Relaxed crystal structures

NbCoPb (F-43m), relaxed in r2SCAN:
{"group": "F-43m", "cell": {"a": 6.017}, "sites": [["Nb", "4a", 0, 0, 0], ["Co", "4c", 0.25, 0.25, 0.25], ["Pb", "4b", 0.5, 0.5, 0.5]]}

PaCoSn (F-43m), relaxed in r2SCAN:
{"group": "F-43m", "cell": {"a": 6.345}, "sites": [["Pa", "4a", 0, 0, 0], ["Co", "4c", 0.25, 0.25, 0.25], ["Sn", "4b", 0.5, 0.5, 0.5]]}

PaCoPb (F-43m), relaxed in r2SCAN:
{"group": "F-43m", "cell": {"a": 6.415}, "sites": [["Pa", "4a", 0, 0, 0], ["Co", "4c", 0.25, 0.25, 0.25], ["Pb", "4b", 0.5, 0.5, 0.5]]}

ThCoSb (F-43m), relaxed in r2SCAN:
{"group": "F-43m", "cell": {"a": 6.5}, "sites": [["Th", "4a", 0, 0, 0], ["Co", "4c", 0.25, 0.25, 0.25], ["Sb", "4b", 0.5, 0.5, 0.5]]}

PaCoGe (F-43m), relaxed in r2SCAN:
{"group": "F-43m", "cell": {"a": 6.11}, "sites": [["Pa", "4a", 0, 0, 0], ["Co", "4c", 0.25, 0.25, 0.25], ["Ge", "4b", 0.5, 0.5, 0.5]]}

CoScTe (F-43m), relaxed in r2SCAN:
{"group": "F-43m", "cell": {"a": 6.019}, "sites": [["Sc", "4a", 0, 0, 0], ["Co", "4c", 0.25, 0.25, 0.25], ["Te", "4b", 0.5, 0.5, 0.5]]}

PaCoGe (Pnma), relaxed in r2SCAN:
{"group": "Pnma", "cell": {"a": 7.609, "b": 4.416, "c": 6.547}, "sites": [["Pa", "4c", 0.0108, 0.25, 0.2211], ["Co", "4c", 0.2226, 0.25, 0.9865], ["Ge", "4c", 0.2055, 0.25, 0.6144]]}

PaCoGe (P63mc), relaxed in r2SCAN:
{"group": "P6_3mc", "cell": {"a": 4.121, "c": 7.273}, "sites": [["Pa", "2a", 0, 0, 0], ["Co", "2b", "1/3", "2/3", 0.3019], ["Ge", "2b", "1/3", "2/3", 0.7409]]}
